Relaxed surfaces of Na2Sr3LaSi5Zn4Cu (R3m)

Miller indices refer to the conventional cell with roughly a = 4.3 Å, c = 68.2 Å. A slab's termination, or an adsorbate's site, needn't be the most stable one. Unless it was free, the lattice is the bulk crystal's, which may come from another functional.

A (0001) slab (1 Cu, 1 La, 2 Na, 5 Si, 3 Sr and 4 Zn atoms), relaxed in r2SCAN+rVV10 with the first 8 atoms held:
16
Lattice="4.2698 0 0 -2.1349 3.6977 0 0 0 36.5081" pbc="T T F"
Zn 2.135 1.233 13.944
Si 0 2.465 13.919
Sr 0 0 16.196
Cu 0 2.465 18.337
Si 2.135 1.233 18.393
La 0 0 20.276
Zn 2.135 1.233 22.446
Si 0 2.465 22.495
Na 0 0 7.768
Si 2.135 1.233 9.481
Zn 0 2.465 9.463
Sr 0 0 11.709
Sr 0 0 24.764
Si 2.135 1.233 26.975
Zn 0 2.465 26.997
Na 0 0 28.696

A (01-18) slab (4 Cu, 4 La, 8 Na, 20 Si, 12 Sr and 16 Zn atoms), relaxed in r2SCAN+rVV10 with the first 24 atoms held:
64
Lattice="4.2698 0 0 0 24.7708 0 0 0 28.9905" pbc="T T F"
Si 0 16.492 12.348
Si 2.135 1.374 12.506
Si 0 10.73 12.535
Sr 2.135 8.201 12.781
Na 2.135 14.483 12.82
Sr 0 23.638 12.762
Si 0 5.628 13.008
Si 2.135 21.059 12.987
Zn 2.135 5.092 14.119
Zn 0 20.591 14.127
Na 2.135 11.799 14.343
La 0 2.61 14.386
Sr 2.135 18.05 14.368
Zn 0 15.498 14.604
Cu 2.135 0.341 14.745
Zn 0 9.77 14.806
Si 2.135 15.02 15.74
Si 2.135 9.258 15.927
Si 0 24.673 15.898
Sr 0 6.729 16.174
Na 0 13.011 16.212
Sr 2.135 22.166 16.154
Si 2.135 4.156 16.401
Si 0 19.587 16.379
Zn 0 18.275 8.104
Cu 2.135 3.086 8.3
Zn 0 12.529 8.33
Si 2.135 17.925 8.923
Na 0 15.607 9.044
Si 2.135 12.245 9.129
Sr 2.135 0.198 9.199
Si 0 2.727 9.193
Sr 0 9.446 9.265
Si 2.135 7.211 9.782
Si 0 22.685 9.78
Zn 0 6.616 10.727
Zn 2.135 22.111 10.72
Sr 0 19.598 10.937
La 2.135 4.182 11.012
Na 0 13.313 11.1
Zn 2.135 16.921 11.127
Cu 0 1.742 11.334
Zn 2.135 11.19 11.38
Zn 0 3.635 17.493
Zn 2.135 19.142 17.51
La 2.135 1.17 17.704
Sr 0 16.535 17.72
Na 0 10.346 17.819
Zn 2.135 13.967 18.006
Cu 0 23.67 18.137
Zn 2.135 8.303 18.235
Si 0 13.562 19.219
Si 2.135 23.286 19.341
Si 0 7.712 19.359
Sr 0 20.731 19.534
Sr 2.135 5.178 19.568
Si 0 2.644 19.759
Si 2.135 18.215 19.805
Na 2.135 11.594 19.965
Zn 0 17.608 20.689
Zn 2.135 2.005 20.77
Sr 2.135 15.167 21.008
La 0 24.56 21.036
Na 2.135 8.315 21.292

A (1 0 -1 19) slab (4 Cu, 4 La, 8 Na, 20 Si, 12 Sr and 16 Zn atoms), relaxed in r2SCAN+rVV10 with the first 27 atoms held:
64
Lattice="4.2698 0 0 -2.1349 32.6315 0 0 0 26.5083" pbc="T T F"
Si 2.135 9.248 11.061
Sr 2.135 12.598 11.148
Si 2.135 15.915 11.27
Cu 0 3.698 11.47
La 0 6.818 11.795
Zn 0 10.098 11.955
Sr 2.135 1.323 12.148
Si 0 30.6 12.066
Si 2.135 4.622 12.288
Zn 2.135 24.842 12.69
Sr 2.135 28.176 12.794
Zn 2.135 31.501 12.907
Zn 2.135 17.7 12.97
Na 0 22.814 13.01
Na 2.135 20.637 13.483
Si 0 25.736 13.538
Si 0 11.902 13.636
Sr 0 15.252 13.723
Si 0 18.569 13.845
Cu 2.135 6.352 14.045
La 2.135 9.472 14.37
Zn 2.135 12.752 14.53
Si 0 0.622 14.641
Sr 0 3.977 14.723
Si 0 7.276 14.863
Zn 0 27.496 15.265
Sr 0 30.83 15.369
Zn 2.135 12.578 7.994
Na 2.135 15.563 8.256
Sr 0 9.88 8.647
Si 0 13.272 8.635
Si 0 6.519 8.686
Na 2.135 20.839 8.781
La 2.135 4.344 9.111
Cu 2.135 1.33 9.158
Zn 2.135 7.473 9.365
Si 2.135 27.996 9.614
Si 0 1.963 9.713
Sr 2.135 31.314 9.652
Sr 0 25.602 10.103
Zn 0 22.198 10.282
Zn 0 28.862 10.28
Zn 0 15.102 10.405
Na 0 18.285 10.799
Si 2.135 23.092 10.875
Zn 2.135 1.462 15.536
Zn 0 20.478 15.517
Na 2.135 24.761 15.681
Si 2.135 28.299 16.111
Sr 2.135 18.062 16.245
Si 2.135 21.435 16.238
Si 2.135 14.518 16.315
Cu 0 9.041 16.629
Zn 0 15.44 16.806
La 0 12.092 16.979
Sr 2.135 6.725 17.227
Si 2.135 3.25 17.315
Si 2.135 10.011 17.275
Zn 0 4.023 17.859
Zn 2.135 30.089 17.883
Na 0 22.178 17.979
Sr 0 0.69 18.099
Na 0 27.994 18.265
Si 0 30.991 18.501

A (11-23) slab (5 Cu, 5 La, 10 Na, 25 Si, 15 Sr and 20 Zn atoms), relaxed in r2SCAN+rVV10 with the first 30 atoms held:
80
Lattice="7.3955 0 0 -1.2326 22.8237 0 0 0 26.0598" pbc="T T F"
Sr 3.698 7.757 11.062
Si 1.233 9.945 11.267
Cu 6.163 9.889 11.262
La 3.698 11.819 11.443
Zn 1.233 13.98 11.646
Si 6.163 14.029 11.651
Sr 3.698 16.289 11.863
Si 1.233 18.502 12.071
Zn 6.163 18.525 12.073
Na 3.698 20.195 12.23
Na 6.163 22.042 12.404
Zn 2.465 0.853 12.557
Si 4.93 0.866 12.558
Sr 0 3.09 12.767
Si 2.465 5.291 12.974
Zn 4.93 5.315 12.976
Sr 0 7.558 13.187
Cu 2.465 9.689 13.387
Si 4.93 9.745 13.393
La 0 11.62 13.569
Si 2.465 13.829 13.776
Zn 4.93 13.78 13.772
Sr 0 16.09 13.989
Zn 2.465 18.325 14.199
Si 4.93 18.302 14.197
Na 0 19.995 14.356
Na 2.465 21.842 14.529
Si 1.233 0.667 14.684
Zn 6.163 0.653 14.683
Sr 3.698 2.891 14.893
Na 2.8 22.221 6.197
Na -0.806 22.574 7.805
Si 5.174 1.238 8.203
Si 1.41 20.488 8.153
Sr 0.039 3.476 8.532
Si 2.295 5.747 8.643
Zn 3.075 0.258 8.945
Sr 0 7.943 8.914
Zn -0.633 19.641 8.917
Zn 4.582 5.649 9.025
Na 4.13 21.17 8.976
Si 5.077 10.31 9.165
Cu 2.762 10.014 9.425
La 0.08 12.027 9.373
Si 2.297 14.202 9.523
Zn 4.647 14.105 9.722
Sr 0.073 16.483 9.697
Zn 2.471 18.965 9.839
Si 4.943 18.563 9.984
Zn 6.139 0.954 10.397
Si 1.235 1.137 10.472
Sr 3.681 3.115 10.508
Zn 1.324 5.499 10.842
Si 6.215 5.508 10.825
Na 0.999 21.191 10.927
Zn 1.303 5.162 15.12
Si 6.204 5.138 15.169
Sr 3.679 7.428 15.296
Si 1.157 9.532 15.526
Cu 6.134 9.619 15.54
La 3.635 11.483 15.48
Zn 1.278 13.646 15.872
Si 6.202 13.646 15.973
Zn 6.354 18.158 16.097
Sr 3.725 15.855 16.184
Si 1.279 18.077 16.423
Zn 2.773 0.481 16.596
Si 5.085 0.438 16.911
Na -1.121 21.587 16.911
Zn 4.558 4.984 16.965
Sr 0.022 2.697 17.073
Si 2.266 5.029 17.33
Cu 2.759 9.426 17.315
Na 3.062 20.243 17.304
Sr -0.049 7.235 17.46
Si 5.022 9.902 17.742
La 0.197 11.326 17.779
Zn 4.687 12.672 17.911
Si 2.408 13.489 18.001
Sr 0.237 15.636 18.149

A (11-29) slab (6 Cu, 6 La, 12 Na, 30 Si, 18 Sr and 24 Zn atoms), relaxed in r2SCAN+rVV10 with the first 37 atoms held:
96
Lattice="7.3955 0 0 -1.2326 23.6089 0 0 0 27.6582" pbc="T T F"
Sr 3.698 12.273 11.619
Si 0 20.006 11.581
Zn 4.93 19.993 11.577
Cu 2.465 5.506 11.93
Si 4.93 5.56 11.945
Si 1.233 14.412 12.222
Zn 6.163 14.434 12.228
Sr 2.465 22.156 12.186
La 0 7.372 12.456
Na 3.698 16.048 12.683
Zn 1.233 0.698 12.793
Si 6.163 0.675 12.786
Zn 4.93 9.461 13.044
Si 2.465 9.508 13.058
Na 6.163 17.834 13.186
Sr 3.698 2.866 13.404
Zn 1.233 19.414 13.632
Si 3.698 19.427 13.635
Sr 0 11.693 13.674
Cu 6.163 4.927 13.985
Si 1.233 4.981 14
Sr 6.163 21.577 14.241
Si 4.93 13.832 14.277
Zn 2.465 13.855 14.283
La 3.698 6.793 14.511
Na 0 15.469 14.738
Si 2.465 0.096 14.841
Zn 4.93 0.119 14.848
Zn 1.233 8.881 15.099
Si 6.163 8.929 15.113
Na 2.465 17.255 15.241
Sr 0 2.287 15.459
Sr 3.698 11.114 15.729
Si 0 18.848 15.69
Zn 4.93 18.835 15.687
Cu 2.465 4.347 16.039
Si 4.93 4.402 16.055
Na 2.914 18.895 7.111
Si 4.946 7.416 8.033
Cu 2.732 6.734 8.222
Sr 2.687 23.279 8.216
La 0.189 8.568 8.405
Si 6.08 1.783 8.635
Si 1.404 17.056 8.702
Na -0.866 19.173 8.702
Zn 4.662 9.935 8.878
Zn 0.966 1.741 8.968
Si 2.359 10.674 9.048
Sr 3.878 4.112 9.174
Zn -0.671 16.103 9.193
Si 3.844 20.622 9.425
Sr 0.035 12.825 9.535
Si 1.166 6.114 9.88
Cu 6.141 6.257 9.889
Na 4.08 17.664 9.875
Zn 1.739 19.523 9.902
Zn 2.49 15.249 10.113
Si 4.96 14.906 10.165
Sr 6.159 22.645 10.185
Si 2.54 1.251 10.681
La 3.576 7.937 10.673
Zn 5.011 1.262 10.751
Zn 1.21 10.105 11.047
Si 6.178 10.101 10.971
Sr -0.015 3.514 11.336
Na 0.899 17.212 11.516
Si 1.164 13.252 16.343
Zn 6.102 13.257 16.335
Sr 2.435 20.862 16.282
La 0.03 6.268 16.526
Na 4.167 15.332 16.871
Zn 0.078 23.127 16.885
Si 4.999 23.177 16.96
Zn 4.979 8.361 17.124
Si 2.507 8.341 17.209
Sr 3.673 1.772 17.463
Zn 1.093 18.012 17.741
Si 3.675 18.28 17.741
Cu 6.394 3.834 17.832
Sr -0.034 10.635 17.796
Si 1.316 3.868 18.147
Zn 2.732 12.98 18.066
Sr 6.232 20.392 18.419
Si 4.984 12.657 18.485
La 3.775 5.694 18.556
Zn 3.432 22.674 18.662
Na -0.2 14.736 18.88
Zn 0.987 7.889 19.024
Zn 5.505 17.405 18.962
Si 1.151 22.6 19.033
Si 6.048 7.788 19.208
Sr 0.213 1.214 19.445
Sr 3.9 9.989 19.738
Na 2.795 16.211 19.855
Si 0.191 17.559 19.907
Na 2.142 19.836 20.04

A (11-26) slab (5 Cu, 5 La, 10 Na, 25 Si, 15 Sr and 20 Zn atoms), relaxed in r2SCAN+rVV10 with the first 29 atoms held:
80
Lattice="7.3955 0 0 2.4652 23.1213 0 0 0 25.8202" pbc="T T F"
Zn 4.93 12.814 11.178
Si 2.465 12.863 11.187
Sr 3.698 1.868 11.293
Sr 7.395 15.094 11.606
Si 6.163 4.04 11.701
Zn 1.233 4.064 11.706
Zn 2.465 17.301 12.021
Si 4.93 17.278 12.016
Sr 3.698 6.278 12.122
Na 7.395 18.949 12.33
Si 1.233 8.437 12.527
Cu 6.163 8.382 12.517
Na 2.465 20.773 12.673
La 3.698 10.287 12.875
Zn 4.93 22.386 12.976
Si 7.395 22.4 12.979
Zn 8.628 12.42 13.276
Si 6.163 12.469 13.285
Sr 7.395 1.473 13.391
Sr 3.698 14.7 13.704
Si 2.465 3.646 13.799
Zn 4.93 3.67 13.804
Zn 6.163 16.907 14.119
Si 8.628 16.884 14.115
Sr 7.395 5.883 14.22
Na 3.698 18.555 14.429
Cu 2.465 7.987 14.615
Si 4.93 8.043 14.626
Na 6.163 20.379 14.771
Na 6.481 21.561 6.56
Sr 3.445 7.077 8.021
Na 2.895 21.742 8.191
Si 5.104 19.622 8.295
Si 1.287 9.361 8.376
Cu 6.379 9.046 8.62
Si 5.171 0.125 8.693
La 3.724 11.072 8.742
Zn 3.06 18.714 8.978
Si 5.974 13.198 9.075
Sr 7.437 2.275 9.204
Na 7.801 20.268 9.231
Zn 8.324 13.097 9.286
Zn 5.543 22.259 9.375
Si 2.355 4.532 9.54
Sr 3.771 15.496 9.465
Zn 4.687 4.413 9.823
Zn 6.16 17.955 9.837
Si 8.635 17.548 9.943
Sr 7.408 6.645 10.048
Si 4.847 8.768 10.397
Cu 2.428 8.774 10.464
La 7.36 10.677 10.832
Zn 8.592 22.738 10.848
Si 3.705 22.93 10.946
Na 4.703 20.092 11.11
La 7.362 9.975 14.765
Zn 8.579 21.909 15.114
Si 3.651 21.923 15.175
Sr 3.699 1.02 15.431
Si 2.514 12.086 15.449
Zn 4.986 12.092 15.353
Zn 1.292 3.263 15.94
Si 6.223 3.301 15.863
Sr 7.427 14.267 15.87
Zn 2.659 16.558 15.991
Si 4.977 16.435 16.307
Sr 3.492 5.618 16.445
Cu 6.496 7.753 16.4
Si 1.347 8.206 16.866
La 3.915 9.6 17.019
Zn 5.233 21.628 17.008
Na 2.567 19.858 17.172
Zn 8.406 10.944 17.283
Si 7.542 21.513 17.306
Na 6.735 18.519 17.403
Si 6.122 11.736 17.454
Zn 4.611 2.976 17.583
Sr 7.346 0.734 17.652
Sr 3.948 13.857 17.812
Si 2.356 2.743 18.014

A (1 0 -1 22) slab (5 Cu, 5 La, 10 Na, 25 Si, 15 Sr and 20 Zn atoms), relaxed in r2SCAN+rVV10 with the first 38 atoms held:
80
Lattice="4.2698 0 0 0 35.3791 0 0 0 29.8721" pbc="T T F"
Zn 2.135 4.161 12.111
La 2.135 0.878 12.191
Zn 0 11.817 12.57
Si 2.135 19.872 12.552
Si 0 34.103 12.842
Na 0 14.783 12.868
Sr 0 30.802 12.943
Si 0 27.451 13.104
Si 2.135 12.747 13.379
Sr 2.135 9.43 13.499
Si 2.135 6.082 13.656
Zn 2.135 28.411 13.877
Sr 2.135 25.086 14.007
Zn 2.135 21.753 14.146
Cu 0 0.577 14.468
Zn 0 6.995 14.486
La 0 3.712 14.566
Na 0 19.754 14.612
Zn 2.135 14.651 14.945
Si 0 22.707 14.927
Si 2.135 1.558 15.217
Na 2.135 17.618 15.243
Sr 2.135 33.636 15.318
Si 2.135 30.285 15.479
Si 0 15.581 15.754
Sr 0 12.264 15.874
Si 0 8.916 16.031
Zn 0 31.245 16.252
Sr 0 27.92 16.382
Zn 0 24.587 16.521
Cu 2.135 3.411 16.843
La 2.135 6.546 16.941
Zn 2.135 9.829 16.861
Na 2.135 22.588 16.987
Zn 0 17.485 17.32
Si 2.135 25.541 17.302
Si 0 4.392 17.592
Sr 0 1.091 17.693
Zn 0 6.24 8.049
Na 0 9.188 8.015
Si 2.135 7.041 8.595
Sr 2.135 3.683 8.81
Si 2.135 0.357 9.125
Zn 0 1.363 9.739
La 0 33.601 9.679
Cu 0 30.593 9.945
Zn 2.135 9.006 10.177
Na 2.135 12.062 10.448
Si 2.135 31.253 10.461
Sr 2.135 27.979 10.644
Na 2.135 17.297 10.835
Si 2.135 24.671 10.856
Si 0 9.914 10.963
Sr 0 6.589 11.182
Si 0 3.299 11.263
Sr 0 22.326 11.53
Zn 0 25.578 11.452
Zn 0 18.978 11.959
Cu 2.135 33.14 12.029
Si 0 33.163 17.844
Si 2.135 18.455 17.989
Sr 2.135 15.167 18.213
Si 2.135 11.686 18.522
Sr 2.135 30.718 18.742
Zn 2.135 34.02 18.69
Zn 0 12.645 18.938
Zn 2.135 27.366 18.948
Cu 0 6.269 19.228
Na 0 19.836 19.265
La 0 9.332 19.354
Na 0 25.285 19.438
Si 0 28.304 19.698
Si 2.135 7.277 19.807
Sr 2.135 4.018 19.999
Si 2.135 0.589 20.314
Zn 0 1.398 20.804
Zn 0 30.272 21.28
Sr 0 33.496 21.31
Si 2.135 31.239 21.833
Na 2.135 28.256 21.874

A (1 1 -2 12) slab (6 Cu, 6 La, 12 Na, 30 Si, 18 Sr and 24 Zn atoms), relaxed in r2SCAN+rVV10 with the first 41 atoms held:
96
Lattice="7.3955 0 0 2.4652 24.2752 0 0 0 29.2633" pbc="T T F"
Sr 3.698 1.403 12.237
Na 7.395 19.55 12.215
Cu 2.465 8.359 12.57
Si 4.93 8.412 12.59
Sr 3.698 15.128 12.833
Na 2.465 21.287 12.867
Zn 1.233 3.495 13.023
Si 6.163 3.473 13.014
La 7.395 10.174 13.252
Zn 4.93 22.824 13.445
Si 7.395 22.837 13.45
Zn 6.163 17.229 13.623
Si 8.628 17.208 13.615
Sr 3.698 5.604 13.815
Zn 4.93 12.205 14.015
Si 2.465 12.252 14.033
Sr 7.395 0.652 14.235
Na 3.698 18.799 14.213
Cu 6.163 7.608 14.568
Si 1.233 7.661 14.588
Sr 7.395 14.376 14.831
Na 6.163 20.536 14.866
Si 2.465 2.722 15.013
Zn 4.93 2.744 15.021
La 3.698 9.423 15.251
Si 3.698 22.086 15.448
Zn 8.628 22.073 15.443
Zn 2.465 16.478 15.621
Si 4.93 16.457 15.613
Sr 7.395 4.853 15.814
Zn 1.233 11.454 16.014
Si 6.163 11.501 16.031
Na 7.395 18.048 16.211
Sr 6.163 24.177 16.234
Cu 2.465 6.857 16.567
Si 4.93 6.909 16.587
Sr 3.698 13.625 16.83
Na 2.465 19.785 16.864
Zn 1.233 1.993 17.02
Si 6.163 1.971 17.011
La 7.395 8.672 17.249
Sr 7.163 7.852 7.953
Si 5.011 10.042 8.672
Cu 2.709 9.675 8.849
Sr 3.498 16.592 8.938
Si 6.138 5.072 8.977
La 7.434 11.715 9.301
Zn 1.011 4.942 9.405
Si 8.633 18.687 9.518
Na 3.046 20.946 9.676
Sr 3.742 7.033 9.845
Zn 6.344 18.604 9.839
Zn 4.794 13.664 10.08
Si 2.389 13.783 10.068
Sr 7.498 2.12 10.229
Cu 6.143 9.125 10.631
Si 1.18 9.156 10.563
Na 6.263 22.097 10.582
Sr 7.399 15.794 10.809
Si 2.551 4.222 11.034
Zn 5.011 4.211 10.972
La 3.69 10.961 11.299
Si 3.775 23.605 11.321
Si 4.834 17.972 11.548
Zn 2.377 18.013 11.606
Zn 8.842 23.492 11.63
Sr 7.372 6.393 11.913
Si 6.185 12.934 11.997
Zn 8.637 12.98 12.056
Si 7.367 21.357 17.439
Zn 4.928 21.297 17.462
Si 8.624 15.643 17.559
Zn 6.16 15.77 17.63
Sr 3.593 4.144 17.916
Si 2.521 10.734 17.985
Zn 4.967 10.793 18.033
Cu 6.447 6.201 18.298
Sr 2.445 23.453 18.26
Na 4.229 17.828 18.391
Si 1.378 6.357 18.626
Zn 4.651 1.332 18.708
Si 2.375 1.105 19.044
Sr 7.313 12.989 19.024
La 3.763 8.075 19.208
Zn 2.888 15.392 19.252
Si 3.554 20.665 19.382
Zn 8.451 20.469 19.47
Zn 8.372 10.066 19.695
Si 5.143 15.209 19.733
Na 7.806 17.437 19.739
Si 6.063 9.93 19.978
Sr 5.998 22.697 20.234
Zn 5.328 19.682 20.523
Si 7.35 19.777 21.548
Na 5.684 17.018 21.989
Na 2.666 20.176 22.101

A (1 1 -2 15) slab (6 Cu, 6 La, 12 Na, 30 Si, 18 Sr and 24 Zn atoms), relaxed in r2SCAN+rVV10 with the first 43 atoms held:
96
Lattice="7.3955 0 0 -1.2326 25.1059 0 0 0 28.6807" pbc="T T F"
Na 6.163 21.491 11.988
Zn 1.233 12.346 12.41
Si 6.163 12.391 12.431
Zn 2.465 17.385 12.418
Si 4.93 17.365 12.409
Si 6.163 2.813 12.649
Cu 2.465 7.719 12.595
Si 4.93 7.77 12.619
Zn 1.233 2.835 12.659
Zn 1.233 22.977 12.686
Si 3.698 22.989 12.692
Na 0 18.904 13.131
La 0 9.474 13.419
Sr 3.698 14.445 13.396
Sr 3.698 4.874 13.617
Sr 6.163 25.011 13.641
Na 2.465 20.583 13.92
Zn 4.93 11.438 14.342
Si 1.233 16.457 14.341
Si 2.465 11.483 14.363
Zn 6.163 16.478 14.351
Cu 6.163 6.811 14.527
Si 2.465 1.905 14.581
Zn 4.93 1.927 14.592
Si 1.233 6.862 14.551
Si 0 22.081 14.624
Zn 4.93 22.069 14.618
Na 3.698 17.996 15.064
Sr 0 13.538 15.328
La 3.698 8.566 15.352
Sr 0 3.966 15.549
Sr 2.465 24.103 15.574
Na 6.163 19.675 15.853
Zn 1.233 10.53 16.274
Si 6.163 10.575 16.295
Si 4.93 15.549 16.273
Zn 2.465 15.57 16.283
Zn 1.233 1.02 16.524
Si 6.163 0.998 16.514
Cu 2.465 5.904 16.459
Si 4.93 5.955 16.484
Zn 1.233 21.161 16.551
Si 3.698 21.173 16.556
Sr -0.229 7.59 7.957
Si 6.143 4.738 8.756
Si 5.012 9.712 8.848
Cu 2.709 9.336 8.996
Zn 1.017 4.571 9.168
Na 0.905 21.333 9.544
La 0.029 11.345 9.606
Sr 3.547 16.17 9.629
Sr 0.125 1.687 9.769
Sr 3.745 6.619 9.774
Si 1.306 18.337 10.39
Zn 4.814 13.226 10.524
Si 2.402 13.332 10.517
Si 2.557 3.725 10.737
Zn 5.015 3.71 10.674
Cu 6.144 8.641 10.724
Si 1.18 8.694 10.664
Zn 6.398 18.167 10.677
Si 0.075 23.989 10.671
Na 3.664 19.922 10.999
Zn 5.161 23.763 10.981
Sr 0.036 15.272 11.433
La 3.696 10.429 11.539
Sr 3.69 0.783 11.687
Sr -0.021 5.813 11.782
La -0.01 7.708 17.228
Na 0.215 17.343 17.23
Sr 3.729 12.627 17.328
Sr 6.158 23.191 17.534
Sr 3.585 3.093 17.594
Cu 6.449 5.147 18.128
Si 1.204 14.614 18.147
Zn 4.657 0.221 18.157
Si 2.522 9.677 18.177
Zn 4.964 9.722 18.231
Zn 6.129 14.852 18.235
Si -0.089 20.233 18.427
Si 1.37 5.282 18.466
Zn 4.805 20.134 18.499
Si 1.147 25.052 18.466
Na 3.971 17.097 18.623
La 3.762 6.926 19.186
Sr -0.14 11.892 19.419
Sr 2.332 22.262 19.404
Zn 1.626 19.189 19.643
Zn 0.96 8.894 19.806
Zn 2.913 14.454 19.769
Si 6.055 8.739 20.102
Si 5.139 14.233 20.335
Na 0.172 15.984 20.574
Si 3.704 19.415 20.576
Na 6.369 20.102 21.165
Na 4.139 16.703 21.757

A (1 0 -1 10) slab (4 Cu, 4 La, 8 Na, 20 Si, 12 Sr and 16 Zn atoms), relaxed in r2SCAN+rVV10 with the first 24 atoms held:
64
Lattice="4.2698 0 0 0 25.8513 0 0 0 28.3407" pbc="T T F"
Si 0 17.918 12.147
Sr 2.135 20.469 12.166
Si 0 23 12.195
Sr 2.135 9.621 12.441
Zn 0 6.995 12.464
Zn 0 12.183 12.454
Sr 0 0.325 13.277
Cu 2.135 2.795 13.339
Zn 2.135 23.609 13.267
Si 2.135 12.75 13.548
Na 0 14.832 13.821
Na 2.135 17.051 14.02
Zn 0 19.082 14.321
Si 0 3.432 14.396
La 2.135 5.675 14.582
Si 0 8.214 14.607
Si 2.135 19.681 15.398
Sr 0 22.232 15.416
Si 2.135 24.763 15.446
Zn 2.135 8.758 15.714
Sr 0 11.384 15.692
Zn 2.135 13.946 15.704
Sr 2.135 2.088 16.527
Zn 0 25.372 16.518
La 2.135 2.447 7.932
Zn 0 15.713 8.111
Si 0 0.313 8.189
Si 0 4.673 8.25
Si 2.135 16.205 8.825
Sr 0 18.884 8.809
Na 2.135 13.202 8.946
Si 2.135 21.178 9.113
Zn 2.135 5.316 9.23
Sr 0 7.816 9.221
Zn 2.135 10.403 9.487
Sr 2.135 24.395 9.895
Zn 0 21.852 10.005
Cu 0 1.201 10.242
Si 0 11.11 10.164
Na 0 15.016 10.915
Zn 2.135 17.321 11.054
Si 2.135 1.72 11.155
La 0 3.984 11.322
Si 2.135 6.527 11.378
Cu 0 4.578 16.591
Si 0 14.52 16.79
Na 2.135 16.685 16.913
Zn 2.135 20.897 17.533
Si 2.135 5.093 17.58
Na 0 18.772 17.647
La 0 7.534 17.771
Si 2.135 9.875 17.954
Si 0 21.539 18.607
Zn 0 10.719 18.708
Si 0 0.635 18.76
Sr 2.135 23.865 18.8
Zn 0 15.868 18.886
Sr 2.135 13.328 18.954
Zn 2.135 1.254 19.538
Cu 2.135 6.201 19.58
Sr 0 3.805 19.71
Si 2.135 16.611 19.823
Na 2.135 19.756 20.234
Na 0 16.729 21.73
